Relaxed surfaces of YSrTiAlO6 (Pc)

Miller indices refer to the conventional cell with roughly a = 7.7 Å, b = 5.4 Å, c = 5.4 Å, beta = 90.1°. A slab's termination, or an adsorbate's site, needn't be the most stable one. Unless it was free, the lattice is the bulk crystal's, which may come from another functional.

A (010) slab (4 Al, 24 O, 4 Sr, 4 Ti and 4 Y atoms), relaxed in r2SCAN with the first 16 atoms held:
40
Lattice="5.3804 0 0 -0.0203 7.6406 0 0 0 25.9182" pbc="T T F"
O 5.278 0.024 11.257
Ti 0.036 1.945 11.601
Sr 2.623 3.987 11.6
Al 0.012 5.794 11.598
Y 2.896 7.541 11.608
O 0.018 3.856 11.826
O 1.595 1.584 12.69
O 1.439 6.09 12.866
O 4.129 6.09 13.052
O 4.285 1.584 13.228
O 2.708 3.856 14.092
Ti 2.727 1.945 14.317
Sr 5.313 3.987 14.318
Al 2.703 5.794 14.32
Y 0.206 7.541 14.311
O 2.588 0.024 14.662
O 4.365 1.699 8.042
O 4.321 6.024 7.97
Sr 0.021 3.952 8.59
O 2.676 3.861 8.698
O 2.39 0.023 8.973
Ti 2.878 1.958 8.974
Al 2.884 5.764 9.021
Y 0.074 7.551 9.008
O 0.981 2.052 9.971
O 1.218 5.682 10.052
O 3.858 5.756 10.518
O 3.642 1.933 10.632
O 0.952 1.933 15.286
O 1.168 5.756 15.4
O 3.672 2.052 15.947
O 3.908 5.682 15.866
O 5.08 0.023 16.945
Ti 0.188 1.958 16.944
Al 0.194 5.764 16.897
Y 2.764 7.551 16.91
O 5.366 3.861 17.221
Sr 2.712 3.952 17.328
O 1.675 1.699 17.876
O 1.63 6.024 17.948

A (111) slab (8 Al, 48 O, 8 Sr, 8 Ti and 8 Y atoms), relaxed in r2SCAN with the first 31 atoms held:
80
Lattice="7.5892 0 0 3.7603 8.5373 0 0 0 28.9574" pbc="T T F"
Ti 2.888 4.758 11.948
Ti 6.711 4.771 11.923
O 6.827 0.795 12.063
O 4.761 4.289 12.079
O 3.033 6.546 12.646
Y 1.158 2.033 12.832
Y 4.934 2.024 12.849
O 6.539 6.416 12.906
O 7.047 3.613 13.436
O 8.563 8.189 13.457
O 2.449 4.011 13.64
Al 6.696 8.224 13.622
Al 10.458 8.209 13.652
O 4.774 8.427 13.879
O 3.081 1.511 14.155
Sr 4.721 5.771 14.492
Sr 8.545 5.784 14.466
O 6.361 1.28 14.618
O 4.781 3.355 14.955
Ti 2.936 3.078 15.319
Ti 6.703 3.066 15.344
O 10.335 7.282 15.276
O 8.576 2.596 15.475
O 6.813 7.639 15.459
O 6.848 4.853 16.042
Y 1.16 0.331 16.245
Y 4.973 0.34 16.228
O 2.764 4.723 16.302
O 3.273 1.92 16.832
O 4.788 6.496 16.853
Al 2.921 6.531 17.018
O 3.568 7.073 7.207
Sr 0.79 0.704 7.725
O 5.679 5.178 7.737
O 8.523 5.82 8.446
O 6.785 2.384 8.577
Ti 6.707 6.309 8.566
Ti 10.279 6.588 8.584
O 2.881 2.57 8.715
O 6.475 8.122 8.982
Y 4.918 3.595 9.182
O 10.335 8.144 9.55
Y 8.67 3.64 9.551
O 3.347 5.337 9.852
O 0.992 1.318 10.132
Al 2.883 1.393 10.179
Al 6.696 1.418 10.231
O 6.319 5.689 10.23
O 4.776 1.559 10.444
O 6.868 3.171 10.916
Sr 4.748 7.478 11.087
Sr 8.47 7.524 11.117
O 2.541 2.986 11.263
O 8.591 5.086 11.5
O 2.798 0.418 11.835
Al 6.685 6.493 16.996
O 6.325 2.355 17.059
O 8.582 6.721 17.215
O 10.669 8.372 17.547
Sr 8.503 3.928 17.826
Sr 4.785 4.024 17.753
O 6.421 8.043 18.081
O 1.015 1.578 18.403
O 6.7 5.487 18.581
O 4.835 0.802 18.849
O 2.934 6.037 18.831
Ti 2.973 1.311 18.861
Ti 6.737 1.256 18.86
O 3.013 3.162 19.356
Y 8.437 7.055 19.523
Y 5.002 7.342 19.712
O 6.714 3.118 19.89
Al 3.014 4.775 20.076
O 7.166 0.242 20.306
Al 6.442 4.871 20.253
O 2.471 0.648 20.447
O 4.672 5.077 20.526
O 8.979 4.879 20.686
O 6.794 6.514 20.858
Sr 8.625 2.402 21.134

A (101) slab (6 Al, 36 O, 6 Sr, 6 Ti and 6 Y atoms), relaxed in r2SCAN with the first 27 atoms held:
60
Lattice="5.3523 0 0 0 9.3566 0 0 0 28.7002" pbc="T T F"
O 0.301 3.594 11.978
O 0.974 6.133 12.094
O 5.257 8.534 12.068
Sr 1.317 1.364 12.213
O 3.809 1.52 12.207
O 2.945 4.286 12.183
Y 4.028 6.423 12.29
O 2.583 8.32 12.46
Ti 1.318 4.644 13.316
Al 4.037 9.291 13.321
O 5.051 5.147 14.175
O 0.095 0.73 14.265
O 4.379 7.686 14.29
Sr 4.035 2.917 14.41
O 1.543 3.072 14.404
O 2.407 5.839 14.38
Y 1.325 7.976 14.487
O 2.769 0.516 14.656
Al 1.315 1.487 15.518
Ti 4.034 6.197 15.513
O 0.301 6.699 16.372
O 5.257 2.283 16.462
O 0.974 9.239 16.487
Sr 1.317 4.47 16.607
O 3.809 4.625 16.6
O 2.945 7.391 16.577
Y 4.028 0.172 16.684
O 0.692 2.621 7.603
O 3.015 1.164 7.979
Y 4 3.129 8.052
O 2.969 5.163 8.11
Ti 1.492 1.57 8.845
Al 3.996 6.032 9.205
O 0.063 6.968 9.695
O 4.639 4.51 9.849
O 5.012 1.966 9.867
O 2.416 2.838 9.936
Sr 4.024 9.138 9.892
O 1.503 9.334 10.006
Y 1.437 4.881 10.14
O 2.801 6.76 10.326
Ti 4.113 3.003 11.126
Al 1.297 7.791 11.064
O 2.574 2.085 16.807
Ti 1.427 7.719 17.7
Al 3.967 3.038 17.761
O 4.283 1.388 18.623
O 5.057 8.127 18.578
Y 1.22 1.622 18.673
O 0.039 3.788 18.711
O 1.678 6.126 18.696
O 2.39 8.953 18.764
O 2.622 3.548 19.065
Sr 4.118 5.939 19.252
Al 1.317 4.595 19.633
Ti 4.275 9.201 19.85
O 0.445 0.502 20.561
O 0.731 5.374 21.019
O 3.755 7.884 20.983
Sr 1.343 7.623 21.247

A (100) slab (4 Al, 24 O, 4 Sr, 4 Ti and 4 Y atoms), relaxed in r2SCAN with the first 18 atoms held:
40
Lattice="5.3523 0 0 0 5.3804 0 0 0 28.8555" pbc="T T F"
Y 4.028 0.206 11.385
Y 1.325 2.896 11.385
O 4.379 2.568 11.508
O 0.974 5.258 11.508
O 2.407 1.575 13.068
O 2.945 4.265 13.068
Ti 1.318 0.016 13.429
Ti 4.034 2.706 13.429
O 5.051 1.008 13.515
O 0.301 3.698 13.515
O 3.809 2.687 15.341
O 1.543 5.378 15.341
Sr 1.317 2.603 15.471
Sr 4.035 5.293 15.471
O 5.257 1.222 17.173
O 0.095 3.912 17.173
Al 4.037 2.682 17.278
Al 1.315 5.372 17.278
O 1.506 0.001 7.731
O 3.846 2.691 7.731
Sr 1.35 2.595 7.811
Sr 4.003 5.285 7.811
O 5.178 1.147 9.574
Al 4.038 2.68 9.57
O 0.174 3.837 9.574
Al 1.315 5.37 9.57
O 2.522 1.482 9.973
O 2.83 4.172 9.973
O 2.589 1.418 17.684
O 2.763 4.108 17.684
Y 3.955 0.164 19.07
Y 1.397 2.854 19.07
O 4.46 2.563 19.192
O 0.892 5.253 19.192
O 2.502 1.432 20.673
O 2.85 4.122 20.673
Ti 1.234 0.017 20.969
Ti 4.118 2.707 20.969
O 5.102 1.04 21.317
O 0.25 3.731 21.317
